Relaxed surfaces of Bi2O2Se (I4/mmm)

Miller indices refer to the conventional cell with roughly a = 3.9 Å, c = 12.2 Å. A slab's termination, or an adsorbate's site, needn't be the most stable one. Unless it was free, the lattice is the bulk crystal's, which may come from another functional.

A (001) slab (16 Bi, 16 O and 8 Se atoms), relaxed in r2SCAN+rVV10 with the first 14 atoms held:
40
Lattice="3.8784 0 0 0 7.7568 0 0 0 38.8444" pbc="T T F"
O 1.939 0 16.374
O 0 1.939 16.374
O 1.939 3.878 16.374
O 0 5.818 16.374
Bi 1.939 1.939 17.632
Bi 1.939 5.818 17.632
Se 0 0 19.422
Se 0 3.878 19.422
Bi 1.939 1.939 21.213
Bi 1.939 5.818 21.213
O 1.939 0 22.47
O 0 1.939 22.47
O 1.939 3.878 22.47
O 0 5.818 22.47
Se 0 7.523 7.391
Bi 1.939 6.034 8.783
Bi 1.939 1.815 9.044
O 0 1.87 10.171
O 1.939 3.687 10.246
O 1.939 7.711 10.222
O 0 5.759 10.274
Bi 0 3.805 11.425
Bi 0 7.537 11.579
Se 1.939 5.854 13.225
Se 1.939 1.931 13.417
Bi 0 0.017 15.121
Bi 0 3.833 15.108
Bi 0 0.045 23.736
Bi 0 3.862 23.723
Se 1.939 1.948 25.427
Se 1.939 5.782 25.62
Bi 0 4.099 27.265
Bi 0 0.074 27.419
O 1.939 0.192 28.598
O 1.939 3.924 28.622
O 0 5.876 28.57
O 0 2.008 28.673
Bi 1.939 2.064 29.801
Bi 1.939 5.602 30.061
Se 0 4.112 31.453

A (101) slab (12 Bi, 12 O and 6 Se atoms), relaxed in r2SCAN+rVV10 with the first 10 atoms held:
30
Lattice="3.8784 0 0 -1.9392 6.3971 0 0 0 35.55" pbc="T T F"
Bi 0 5.164 14.622
O 1.939 6.363 15.003
Se 1.939 2.87 15.927
O 0 5.775 16.851
Bi 0 0.576 17.232
Bi 0 3.988 18.318
O 1.939 5.187 18.699
Se 1.939 1.694 19.623
O 0 4.599 20.547
Bi 1.939 5.797 20.928
Bi 1.939 0.697 7.409
O 0 1.946 7.588
Se 1.939 5.194 8.486
O 1.939 1.566 9.391
Bi 0 2.746 9.594
Bi 0 6.189 11.016
O 0 1.094 11.275
Se 1.939 4.057 12.226
O 1.939 0.546 13.144
Bi 0 1.751 13.487
Bi 0 2.813 22.063
O 1.939 4.018 22.406
Se 1.939 0.507 23.324
O 0 3.47 24.275
Bi 1.939 4.773 24.534
Bi 0 1.818 25.956
O 1.939 2.998 26.159
Se 0 5.768 27.064
O 0 2.618 27.962
Bi 1.939 3.867 28.141

A (103) slab (16 Bi, 16 O and 8 Se atoms), relaxed in r2SCAN+rVV10 with the first 10 atoms held:
40
Lattice="3.8784 0 0 -1.9392 8.4266 0 0 0 35.5034" pbc="T T F"
O 0 2.599 15.647
Bi 0 0.35 16.182
Se 0 6.143 16.349
Bi 1.939 3.509 16.516
O 1.939 1.26 17.05
O 1.939 8.348 18.453
Bi 1.939 6.099 18.988
Se 0 3.465 19.155
Bi 1.939 0.831 19.321
O 0 7.009 19.856
O 1.939 2.103 7.272
Bi 0 8.291 7.836
Bi 0 2.926 8.118
Se 1.939 5.899 8.112
O 0 0.809 8.654
O 0 7.988 10.025
Bi 0 5.705 10.429
Se 1.939 3.062 10.604
Bi 0 0.408 10.991
O 1.939 6.648 11.457
O 0 5.243 12.871
Bi 0 3.057 13.391
Se 1.939 0.384 13.519
Bi 1.939 6.176 13.668
O 1.939 3.907 14.236
O 1.939 5.701 21.267
Bi 1.939 3.431 21.835
Se 0 0.798 21.984
Bi 0 6.551 22.113
O 0 4.365 22.632
O 1.939 2.96 24.046
Bi 1.939 0.774 24.513
Se 1.939 6.546 24.899
Bi 0 3.903 25.075
O 0 1.62 25.478
O 1.939 0.373 26.849
Se 1.939 3.709 27.391
Bi 0 6.682 27.385
Bi 0 1.317 27.667
O 1.939 7.505 28.231
